Relaxed structures: CdN6

Hydrostatic pressure was applied to CdN6. The atoms and the lattice relaxed at each pressure.

CdN6 (C2), relaxed in rev-vdW-DF2 (CP2K):
{"group": "C2", "cell": {"a": 13.79, "b": 5.355, "c": 5.418, "beta": 100.04}, "sites": [["Cd", "4c", 0.1423, 0.0402, 0.9778], ["N", "2a", 0, 0.3779, 0], ["N", "2a", 0, 0.5974, 0], ["N", "2a", 0, 0.8234, 0], ["N", "2b", 0, 0.1666, 0.5], ["N", "4c", 0.0871, 0.1701, 0.5684], ["N", "4c", 0.1842, 0.6852, 0.3663], ["N", "4c", 0.2032, 0.6905, 0.5847], ["N", "4c", 0.2185, 0.6977, 0.8142]]}

CdN6 (C2), at 5 GPa, relaxed in r2SCAN (our DFT code) (doubtful: two programs disagree under PBEsol):
{"group": "C2", "cell": {"a": 13.042, "b": 5.016, "c": 5.072, "beta": 94.51}, "sites": [["Cd", "4c", 0.1473, 0.108, 0.9686], ["N", "2a", 0, 0.3915, 0], ["N", "2a", 0, 0.6225, 0], ["N", "2a", 0, 0.855, 0], ["N", "2b", 0, 0.1551, 0.5], ["N", "4c", 0.0898, 0.1561, 0.5286], ["N", "4c", 0.1852, 0.6593, 0.3525], ["N", "4c", 0.196, 0.6627, 0.5781], ["N", "4c", 0.2025, 0.6682, 0.8152]]}

CdN6 (C2), at 5 GPa, relaxed in PBEsol (our DFT code) (doubtful: two programs disagree under PBEsol):
{"group": "C2", "cell": {"a": 12.922, "b": 5.026, "c": 5.078, "beta": 95.22}, "sites": [["Cd", "4c", 0.1466, 0.0953, 0.971], ["N", "2a", 0, 0.3827, 0], ["N", "2a", 0, 0.6143, 0], ["N", "2a", 0, 0.8478, 0], ["N", "2b", 0, 0.1594, 0.5], ["N", "4c", 0.091, 0.1608, 0.5366], ["N", "4c", 0.1829, 0.6637, 0.3507], ["N", "4c", 0.1962, 0.6683, 0.5772], ["N", "4c", 0.2048, 0.6761, 0.8151]]}

CdN6 (C2), at 5 GPa, relaxed in rev-vdW-DF2 (CP2K):
{"group": "C2", "cell": {"a": 13.144, "b": 5.013, "c": 5.084, "beta": 94.15}, "sites": [["Cd", "4c", 0.1477, 0.1234, 0.9675], ["N", "2a", 0, 0.3951, 0], ["N", "2a", 0, 0.6307, 0], ["N", "2a", 0, 0.867, 0], ["N", "2b", 0, 0.1511, 0.5], ["N", "4c", 0.0907, 0.152, 0.523], ["N", "4c", 0.183, 0.652, 0.3497], ["N", "4c", 0.1947, 0.6558, 0.5788], ["N", "4c", 0.2004, 0.6611, 0.8194]]}

CdN6 (started in C2), at 10 GPa, relaxed in r2SCAN (our DFT code) (doubtful: two programs disagree under PBEsol):
{"group": "C2/m", "cell": {"a": 12.773, "b": 4.89, "c": 4.946, "beta": 93.15}, "sites": [["Cd", "4i", 0.1498, 0.5, 0.9679], ["N", "2a", 0, 0, 0], ["N", "2d", 0, 0.5, 0.5], ["N", "4g", 0, 0.2367, 0], ["N", "4i", 0.0915, 0.5, 0.5156], ["N", "4i", 0.1841, 0, 0.3402], ["N", "4i", 0.193, 0, 0.5709], ["N", "4i", 0.1973, 0, 0.8125]]}

CdN6 (started in C2), at 10 GPa, relaxed in PBEsol (our DFT code) (doubtful: two programs disagree under PBEsol):
{"group": "C2/m", "cell": {"a": 12.641, "b": 4.87, "c": 4.939, "beta": 93.4}, "sites": [["Cd", "4i", 0.1499, 0.5, 0.9667], ["N", "2a", 0, 0, 0], ["N", "2d", 0, 0.5, 0.5], ["N", "4g", 0, 0.2388, 0], ["N", "4i", 0.0928, 0.5, 0.5188], ["N", "4i", 0.1824, 0, 0.3393], ["N", "4i", 0.1926, 0, 0.5715], ["N", "4i", 0.1976, 0, 0.8145]]}

CdN6 (started in C2), at 10 GPa, relaxed in rev-vdW-DF2 (CP2K):
{"group": "C2/m", "cell": {"a": 12.86, "b": 4.908, "c": 4.96, "beta": 93.21}, "sites": [["Cd", "4i", 0.1499, 0.5, 0.9704], ["N", "2a", 0, 0, 0], ["N", "2d", 0, 0.5, 0.5], ["N", "4g", 0, 0.2399, 0], ["N", "4i", 0.0925, 0.5, 0.5139], ["N", "4i", 0.1811, 0, 0.3359], ["N", "4i", 0.1916, 0, 0.5701], ["N", "4i", 0.1959, 0, 0.8152]]}

CdN6 (started in C2), at 15 GPa, relaxed in r2SCAN (our DFT code) (doubtful: two programs disagree under PBEsol):
{"group": "C2/m", "cell": {"a": 12.551, "b": 4.825, "c": 4.867, "beta": 92.62}, "sites": [["Cd", "4i", 0.1513, 0.5, 0.9708], ["N", "2a", 0, 0, 0], ["N", "2d", 0, 0.5, 0.5], ["N", "4g", 0, 0.2391, 0], ["N", "4i", 0.0929, 0.5, 0.5102], ["N", "4i", 0.1824, 0, 0.328], ["N", "4i", 0.1908, 0, 0.5621], ["N", "4i", 0.1946, 0, 0.8064]]}

CdN6 (started in C2), at 15 GPa, relaxed in PBEsol (our DFT code) (doubtful: two programs disagree under PBEsol):
{"group": "C2/m", "cell": {"a": 12.419, "b": 4.805, "c": 4.855, "beta": 92.89}, "sites": [["Cd", "4i", 0.1515, 0.5, 0.9701], ["N", "2a", 0, 0, 0], ["N", "2d", 0, 0.5, 0.5], ["N", "4g", 0, 0.2413, 0], ["N", "4i", 0.0943, 0.5, 0.5126], ["N", "4i", 0.1807, 0, 0.3269], ["N", "4i", 0.1902, 0, 0.5627], ["N", "4i", 0.1947, 0, 0.8086]]}

CdN6 (started in C2), at 15 GPa, relaxed in rev-vdW-DF2 (CP2K):
{"group": "C2/m", "cell": {"a": 12.623, "b": 4.842, "c": 4.88, "beta": 92.7}, "sites": [["Cd", "4i", 0.1515, 0.5, 0.973], ["N", "2a", 0, 0, 0], ["N", "2d", 0, 0.5, 0.5], ["N", "4g", 0, 0.2423, 0], ["N", "4i", 0.094, 0.5, 0.5084], ["N", "4i", 0.18, 0, 0.3229], ["N", "4i", 0.1895, 0, 0.5607], ["N", "4i", 0.1933, 0, 0.8083]]}
